Relaxed surfaces of Bi6PbO12 (P-1)

Miller indices refer to the conventional cell with roughly a = 6.8 Å, b = 8.7 Å, c = 10.4 Å, alpha = 89.5°, beta = 89.8°, gamma = 104.5°. A slab's termination, or an adsorbate's site, needn't be the most stable one. Unless it was free, the lattice is the bulk crystal's, which may come from another functional.

A (001) slab (24 Bi, 48 O and 4 Pb atoms), relaxed in r2SCAN:
76
Lattice="6.7265 0 0 -2.2963 8.4679 0 0 0 34.3827" pbc="T T F"
Bi 2.505 7.77 7.395
O 5.729 1.153 7.812
O 1.407 5.469 7.856
Bi -0.595 6.055 8.118
O 0.689 8.199 8.349
Bi 2.817 4.031 8.609
O 5.504 4.082 8.731
O 3.677 6.756 8.759
O 1.473 2.479 9.277
Bi -0.583 2.235 9.494
O 4.079 1.914 10.199
O -0.553 6.655 10.175
Pb 2.518 0.354 10.336
O 0.268 0.561 10.616
O 2.827 4.725 10.587
Bi 3.847 6.856 10.945
O -0.648 3.194 11.401
O 1.756 7.528 11.566
Bi 0.412 5.265 11.939
Bi 3.824 3.221 12.099
O 2.521 1.034 12.437
O 4.958 5.237 12.708
Bi 0.399 1.664 13.086
O 1.521 3.786 13.328
O 3.945 7.914 13.472
Pb 1.702 8.232 13.659
O 4.826 1.921 13.837
O 0.191 6.617 13.803
Bi 4.873 6.268 14.566
O 2.882 5.967 15.048
O 0.631 1.919 15.292
Bi 1.464 4.35 15.427
O -1.209 4.522 15.538
O 3.616 0.264 15.683
Bi 4.984 2.433 15.96
O 2.919 3.015 16.311
O -1.527 7.417 16.255
Bi 1.771 0.878 16.796
Bi 2.845 7.343 17.587
O 6.143 0.804 18.127
O 1.697 5.206 18.072
Bi -0.368 5.788 18.423
O 1 7.957 18.7
O -0.902 3.699 18.844
Bi 3.152 3.871 18.956
O 3.985 6.303 19.091
O 1.734 2.254 19.335
Bi -0.257 1.953 19.817
O -0.21 6.3 20.546
O 4.424 1.605 20.58
Pb 0.617 8.457 20.724
O 0.671 0.307 20.91
O 3.094 4.435 21.054
Bi 4.217 6.557 21.296
O -0.342 2.984 21.674
O 2.095 7.187 21.945
Bi 0.792 5 22.284
Bi 4.204 2.956 22.443
O 2.86 0.693 22.817
O 5.264 5.027 22.981
Bi 0.769 1.365 23.438
O 1.789 3.496 23.795
O 4.348 7.66 23.767
Pb 2.098 7.867 24.047
O 5.169 1.566 24.207
O 0.537 6.307 24.184
Bi -1.528 5.986 24.888
O 3.143 5.742 25.106
O 0.939 1.466 25.624
O -0.888 4.139 25.651
Bi 1.799 4.19 25.774
O 3.927 0.022 26.034
Bi 5.211 2.166 26.264
O 3.209 2.752 26.527
O -1.113 7.068 26.57
Bi 2.111 0.451 26.988

A (-111) slab (36 Bi, 72 O and 6 Pb atoms), relaxed in r2SCAN:
114
Lattice="9.5568 0 0 3.0519 11.9755 0 0 0 29.3286" pbc="T T F"
Pb 7.887 1.05 7.295
Bi 4.612 7.229 7.487
O 5.19 1.075 7.841
O 2.194 7.124 7.926
O 9.897 1.374 8.114
Bi 4.975 3.124 8.094
O 4.057 9.123 8.2
Bi 11.271 9.196 8.187
O 7.315 2.923 8.285
O 6.514 7.655 8.326
O 9.202 8.769 8.611
O 2.884 2.886 8.704
Bi 1.595 5.202 8.704
Bi 8.017 11.202 8.808
O 4.335 5.698 8.885
O 10.395 11.551 8.957
O 9.075 5.724 9.134
O 5.807 11.646 9.256
Bi 1.665 1.482 9.594
Bi 8.047 7.47 9.652
O 5.306 3.282 10.213
Bi 7.895 3.671 10.194
Bi 4.717 9.945 10.179
O 11.666 9.254 10.31
O 10.149 3.235 10.457
O 7.116 9.285 10.604
O 2.184 5.622 10.741
O 3.615 11.937 10.773
O 8.264 11.782 10.917
Bi 4.65 5.59 11.041
O 6.947 6.317 11.044
Bi 10.939 11.618 11.062
O 2.686 1.774 11.449
O 7.529 1.813 11.43
O 9.266 7.65 11.454
O 3.952 7.602 11.728
Pb 11.357 7.702 11.822
Bi 4.852 1.93 11.866
Pb 1.45 4.115 12.318
Bi 7.609 10.212 12.418
O 5.365 10.208 12.586
O 8.68 4.228 12.682
O 3.6 4.172 12.884
O 9.636 10.2 12.919
Bi 8.05 6.406 13.021
Bi 1.646 0.309 13.192
O 10.764 6.087 13.251
O 12.099 11.686 13.535
O 7.211 11.951 13.493
O 5.777 6.075 13.565
Bi 8.099 2.417 13.677
O 7.209 8.586 13.665
O 1.062 2.663 13.84
Bi 4.805 8.248 13.787
O 2.368 8.695 13.775
O 6.014 3.086 13.878
Bi 10.922 10.411 14.649
Bi 4.805 4.601 14.68
O 2.056 0.373 15.489
Bi 10.922 6.764 15.542
O 9.713 11.925 15.451
O 3.802 6.317 15.553
Bi 4.577 0.619 15.651
O 8.518 6.425 15.664
O 8.516 3.06 15.835
O 3.628 3.325 15.793
O 9.95 8.936 15.764
Bi 1.472 2.727 16.136
O 4.963 8.924 16.078
Bi 7.677 8.605 16.308
O 6.091 4.811 16.41
O 12.127 10.839 16.445
O 7.047 10.783 16.647
O 10.362 4.803 16.743
Bi 8.118 4.799 16.91
Pb 4.72 10.896 17.011
Bi 7.823 1.105 17.462
Pb 4.37 7.309 17.507
O 2.219 7.409 17.601
O 5.146 1.223 17.898
O 0.433 1.262 17.879
O 6.461 7.361 17.875
Bi 4.788 3.393 18.267
O 8.78 8.694 18.285
Bi 11.077 9.422 18.287
O 7.463 3.229 18.412
O 2.555 3.075 18.555
O 3.986 9.389 18.588
O 8.611 5.726 18.724
O 5.578 11.776 18.872
O 4.061 5.757 19.018
Bi 1.453 5.066 19.149
Bi 7.832 11.341 19.135
O 10.421 11.729 19.116
Bi 1.453 1.554 19.734
Bi 7.68 7.541 19.677
O 9.92 3.366 20.073
O 6.652 9.287 20.195
O 5.332 3.46 20.372
O 11.392 9.313 20.443
Bi 7.71 3.809 20.521
O 0.235 0.15 20.625
Bi 4.575 9.809 20.624
O 6.525 6.242 20.717
O 5.36 0.113 21.043
O 9.213 7.356 21.002
Bi 4.456 5.815 21.142
O 2.113 5.889 21.129
O 2.778 1.661 21.215
Bi 10.752 11.887 21.235
O 3.976 7.888 21.403
O 7.485 1.961 21.488
Bi 11.115 7.782 21.842
Pb 4.789 1.985 22.034

A (1-22) slab (48 Bi, 96 O and 8 Pb atoms), relaxed in r2SCAN:
152
Lattice="13.4422 0 0 -3.4278 13.5805 0 0 0 30.5618" pbc="T T F"
Bi 1.311 12.06 7.42
O 0.422 10.409 8.2
O 3.106 11.905 8.381
O 0.492 13.522 8.668
O 1.39 7.675 9.544
O 4.189 5.639 9.731
O 4.799 9.515 9.844
O 7.988 3.536 9.936
O 10.727 2.035 10.024
O 1.519 3.627 10.036
Bi 0.203 9.464 10.053
O 8.146 0.374 10.305
Bi 6.745 5.631 10.302
Bi 3.655 11.582 10.349
O 1.386 0.272 10.36
Bi 6.652 1.921 10.44
Bi 0.267 5.817 10.424
Bi -0.011 2.119 10.479
Bi 9.96 4.103 10.475
Bi 3.355 7.639 10.5
O 6.26 11.782 10.454
Bi -2.959 11.882 10.611
Bi 10.181 0.184 10.695
Bi 0.037 13.55 10.664
Pb 3.419 4.043 10.81
Pb 6.597 9.625 10.767
O 3.987 1.972 10.944
O 8.812 13.364 10.87
O 2.011 10.038 10.983
O -0.704 11.613 10.971
O 8.57 9.641 11.146
O 2.037 13.181 11.234
O 8.587 5.814 11.388
O -0.884 4.175 11.462
O 5.725 4.189 11.48
O 6.018 7.393 11.463
O 2.054 5.857 11.614
O -0.534 7.33 11.765
O 9.898 3.629 12.505
O 0.305 1.917 12.553
O 6.954 1.932 12.567
O 10.047 0.489 12.704
O 10.449 11.674 12.731
O 3.133 0.036 12.863
O 3.588 8.158 12.876
O 3.457 3.824 13.012
O 6.24 9.746 12.955
O 10.227 7.93 13.315
O 3.422 11.454 13.262
Bi 12.299 3.697 13.525
Bi 9.167 5.866 13.54
Bi 5.561 7.786 13.531
Bi 8.737 9.55 13.47
Bi 1.993 9.816 13.461
Bi 2.282 13.495 13.501
Pb 5.583 3.762 13.643
O -0.697 9.738 13.637
Bi -1.163 7.68 13.702
Bi 9.006 13.573 13.672
Bi 2.276 1.951 13.849
Bi 8.8 2.096 13.836
Bi 2.38 5.797 13.864
Pb -1.15 11.855 13.872
Bi 5.501 11.954 13.853
O 11.557 5.721 14
O 7.644 7.628 13.963
O 5.087 5.834 14.102
O 0.887 4.236 14.224
O 0.823 7.402 14.387
O 7.484 3.955 14.46
O 0.991 11.802 14.466
O 7.771 0.166 14.662
O 4.759 1.983 14.666
O 7.927 11.95 14.672
O -2.419 13.565 14.788
O 11.574 1.412 15.097
O 5.147 8.336 15.465
O 2.27 9.763 15.773
O -1.48 7.765 15.895
O 8.95 9.581 15.899
O 5.366 11.379 15.89
O 9.237 5.793 16.102
O -1.14 11.526 16.095
O 2.456 2.346 16.175
O 2.392 5.512 16.337
O 11.634 3.914 16.46
O 9.077 2.12 16.599
O 5.164 4.027 16.561
Bi 0.899 3.951 16.698
Bi 7.921 7.652 16.726
Bi 1.003 7.797 16.713
Bi 7.792 11.375 16.709
Pb 1.001 11.474 16.69
O 3.976 0.01 16.924
Bi 4.442 2.068 16.859
Pb 11.138 5.986 16.919
Bi 4.287 9.755 16.89
Bi 11.16 1.962 17.03
Bi 7.554 3.882 17.022
Bi 4.422 6.051 17.037
Bi 7.984 0.198 17.091
Bi -2.431 9.833 17.061
Bi -2.142 13.513 17.101
O 6.494 1.818 17.247
O 9.872 11.875 17.299
O 10.481 0.002 17.607
O -0.178 5.924 17.55
O -0.309 1.59 17.686
O 0.146 9.712 17.699
O 2.844 11.655 17.83
O 6.674 9.259 17.857
O 2.974 7.83 18.008
O 9.767 7.816 17.995
O 6.823 6.119 18.057
O 3.812 2.418 18.797
O 1.225 3.891 18.948
O 10.703 2.355 19.099
O 4.163 5.573 19.099
O 10.996 5.559 19.082
O 8.135 3.934 19.174
O -2.186 10.148 19.327
O 8.151 0.107 19.416
O -0.708 7.776 19.617
O 0.555 11.716 19.591
O -2.16 13.291 19.579
O 4.481 9.964 19.692
Pb 10.124 0.123 19.795
Pb -0.14 5.705 19.752
Bi 6.541 9.564 19.867
Bi -0.186 9.779 19.897
Bi 2.81 11.446 19.95
Bi -0.076 2.109 20.061
Bi 3.012 3.931 20.138
Bi 6.761 5.645 20.087
Bi 3.29 7.629 20.083
Bi 10.069 7.827 20.121
O 7.033 11.546 20.108
O 1.893 9.476 20.202
Bi 9.638 11.746 20.213
Bi 9.976 4.117 20.259
O 8.575 9.374 20.256
Bi 3.076 0.284 20.508
O 1.76 6.121 20.525
O 5.994 7.713 20.537
O 8.733 6.212 20.625
O 11.922 0.232 20.717
O -0.91 4.109 20.831
O 1.889 2.073 21.017
O -0.641 9.806 21.893
O 10.187 11.424 22.181
O -0.571 12.92 22.362
Bi -1.46 11.268 23.142

A (120) slab (48 Bi, 96 O and 8 Pb atoms), relaxed in r2SCAN with the first 64 atoms held:
152
Lattice="10.3069 0 0 0.2433 17.8798 0 0 0 26.4923" pbc="T T F"
O 6.535 5.882 11.023
O 7.039 9.193 11.002
O 9.622 6.977 11.076
O 4.937 15.963 11.093
O 1.86 0.294 11.175
O 1.629 14.797 11.156
Bi 4.065 0.265 11.539
Bi 8.561 5.152 11.485
Bi 5.409 7.756 11.514
Bi 9.198 9.082 11.507
Pb 3.6 14.144 11.539
Bi 7.666 1.261 11.595
Bi 0.523 16.752 11.59
Bi 2.701 10.48 11.712
Bi 10.087 12.869 11.717
Bi 1.169 2.66 11.8
Bi 4.958 3.985 11.793
Bi 1.806 6.589 11.822
Bi 6.302 11.476 11.768
Pb 7.01 15.477 11.768
O 8.506 11.447 12.132
O 0.744 4.764 12.231
O 5.672 13.658 12.214
O 8.981 14.824 12.151
O 3.327 2.549 12.305
O 3.832 5.859 12.284
O 6.761 17.554 12.618
O 9.375 0.894 12.736
O 4.479 10.058 12.752
O 6.978 2.817 12.883
O 1.614 9.131 12.892
O 2.204 12.174 12.85
O 8.223 5.492 13.642
O 8.813 8.535 13.601
O 3.449 14.848 13.609
O 5.948 7.608 13.741
O 1.052 16.771 13.757
O 3.666 0.112 13.874
O 6.595 11.806 14.208
O 7.1 15.117 14.187
O 1.446 2.841 14.341
O 4.755 4.007 14.278
O 9.683 12.901 14.261
O 1.921 6.218 14.361
Pb 3.417 2.188 14.724
Bi 4.126 6.189 14.724
Bi 8.621 11.076 14.671
Bi 5.469 13.68 14.7
Bi 9.258 15.006 14.692
Bi 0.34 4.796 14.775
Bi 7.726 7.185 14.78
Bi 9.904 0.914 14.903
Bi 2.761 16.404 14.898
Pb 6.827 3.522 14.953
Bi 1.229 8.584 14.986
Bi 5.019 9.909 14.978
Bi 1.866 12.514 15.007
Bi 6.362 17.401 14.954
O 8.798 2.869 15.337
O 8.567 17.371 15.317
O 5.49 1.703 15.399
O 0.805 10.688 15.416
O 3.388 8.473 15.49
O 3.893 11.784 15.469
O 9.327 14.393 7.331
O 2.907 2.793 7.376
O 8.162 11.394 7.403
O 6.143 14.016 7.403
O 0.842 5.12 7.45
O 3.869 6.189 7.614
O 1.857 8.86 7.862
O 9.512 1.069 8.012
O 5.092 9.966 7.956
O 2.127 12.065 8.039
O 6.63 17.749 8.133
O 7.06 3.297 8.24
Bi 5.467 1.728 8.34
Bi 2.633 4.614 8.337
Bi 0.663 10.588 8.343
Bi 7.865 13.253 8.251
Bi 8.797 17.137 8.311
Bi 9.13 3.15 8.422
Pb 3.748 8.261 8.438
Bi 4.194 12.271 8.448
Bi 1.9 1.21 8.552
Bi 10.259 6.745 8.631
Bi 0.827 14.413 8.57
Bi 5.382 15.718 8.633
Bi 6.164 5.504 8.686
Pb 7.077 9.913 8.669
O 8.908 9.027 8.975
O 8.631 5.451 9.071
O 5.643 7.631 9.161
O 0.445 16.379 9.191
O 3.771 0.53 9.257
O 3.85 14.23 9.332
O 4.434 4.339 9.534
O 6.712 11.943 9.585
O 9.635 13.118 9.576
O 7.137 14.952 9.646
O 1.671 3.04 9.684
O 1.809 6.067 9.699
O 8.445 17.462 10.441
O 5.908 1.769 10.514
O 8.922 2.652 10.517
O 3.31 8.799 10.5
O 0.976 10.745 10.478
O 3.881 11.912 10.611
O 6.546 5.754 15.882
O 9.451 6.92 16.014
O 7.117 8.866 15.992
O 1.505 15.014 15.976
O 4.519 15.897 15.978
O 1.982 0.204 16.052
O 3.29 2.713 16.846
O 8.618 11.598 16.793
O 8.756 14.625 16.809
O 0.792 4.548 16.916
O 3.715 5.722 16.908
O 5.993 13.326 16.959
O 6.577 3.435 17.16
O 6.656 17.136 17.235
O 9.982 1.286 17.302
O 4.785 10.035 17.331
O 1.796 12.215 17.421
O 1.519 8.638 17.517
Pb 3.35 7.752 17.823
Bi 4.263 12.161 17.806
Bi 5.045 1.948 17.859
Bi 9.601 3.253 17.922
Bi 0.168 10.92 17.861
Bi 8.527 16.456 17.94
Bi 6.233 5.394 18.044
Bi 9.764 7.077 18.15
Pb 6.679 9.404 18.055
Bi 1.297 14.516 18.07
Bi 1.63 0.528 18.181
Bi 2.562 4.412 18.241
Bi 7.794 13.051 18.155
Bi 4.96 15.938 18.153
O 3.367 14.368 18.252
O 4.04 17.797 18.359
O 8.3 5.601 18.454
O 5.335 7.7 18.536
O 0.915 16.596 18.481
O 8.57 8.806 18.63
O 6.558 11.476 18.878
O 9.585 12.545 19.042
O 4.284 3.65 19.09
O 2.265 6.271 19.09
O 7.521 14.872 19.116
O 1.1 3.273 19.162
